Relaxed point defects in Ba3CoO5 (P4/ncc)

Each is one defect in a periodic cell, named by the atoms that it adds and removes. Nearby atoms may have rearranged, and its site needn't be the most stable one. Unless it was free, the lattice is the bulk crystal's, which may come from another functional.

One O vacancy (Ba24Co8O39), relaxed in r2SCAN+rVV10:
71
Lattice="7.2294 7.2294 0 0 14.4587 0 14.4587 14.4587 11.6405" pbc="T T T"
Co 1.838 5.381 0.02
Co 5.463 9.068 0.02
Co 1.776 12.692 0.02
Co 5.381 16.235 0.02
O 2.814 6.44 1.111
O 4.404 10.044 1.111
O 6.44 15.259 1.111
O 8.03 18.863 1.111
O 6.585 8.216 1.163
O 8.216 11.489 1.163
O 2.628 13.814 1.163
O 4.259 17.087 1.163
O 5.422 5.422 2.868
Ba 4.161 7.828 2.907
Ba 6.59 10.427 2.905
Ba 10.427 11.483 2.905
O 5.422 12.651 2.868
Ba 7.828 13.913 2.907
Ba 4.254 14.876 2.905
O 9.037 16.266 2.946
Ba 6.683 17.475 2.907
Ba 10.245 18.619 2.907
Ba 7.647 21.049 2.905
O 6.571 8.201 4.649
O 8.201 11.502 4.649
O 9.873 21.03 4.649
O 11.502 24.331 4.649
O 10.068 13.648 4.702
O 6.419 15.235 4.702
O 11.654 17.297 4.702
O 8.006 18.884 4.702
Co 9.071 12.61 5.793
Ba 9.037 16.266 5.8
Co 12.693 16.3 5.793
Co 9.003 19.922 5.793
Co 12.61 23.462 5.793
Ba 12.651 12.651 5.916
Ba 12.651 19.881 5.916
Ba 9.037 9.037 6.046
O 10.085 11.655 6.938
O 11.703 15.243 6.872
O 13.648 17.314 6.938
O 10.06 18.932 6.872
O 15.243 20.829 6.872
O 11.655 22.447 6.938
O 13.6 24.519 6.872
O 15.218 28.107 6.938
O 12.651 12.651 8.701
Ba 13.87 15.009 8.727
O 16.266 16.266 8.733
Ba 11.382 17.532 8.727
Ba 15.009 18.662 8.727
O 12.651 19.881 8.701
Ba 17.532 21.15 8.727
Ba 13.921 22.23 8.727
Ba 11.433 24.753 8.727
Ba 15 25.84 8.727
Ba 17.524 28.329 8.727
O 16.266 23.495 8.766
O 13.633 17.327 10.517
O 17.327 18.899 10.517
O 15.205 28.091 10.517
O 18.899 29.663 10.517
O 15.223 20.81 10.582
O 18.951 22.452 10.582
O 13.581 24.538 10.582
O 17.309 26.18 10.582
Ba 16.266 16.266 11.413
Ba 19.881 19.881 11.552
Ba 16.266 23.495 11.637
Ba 19.881 27.11 11.552
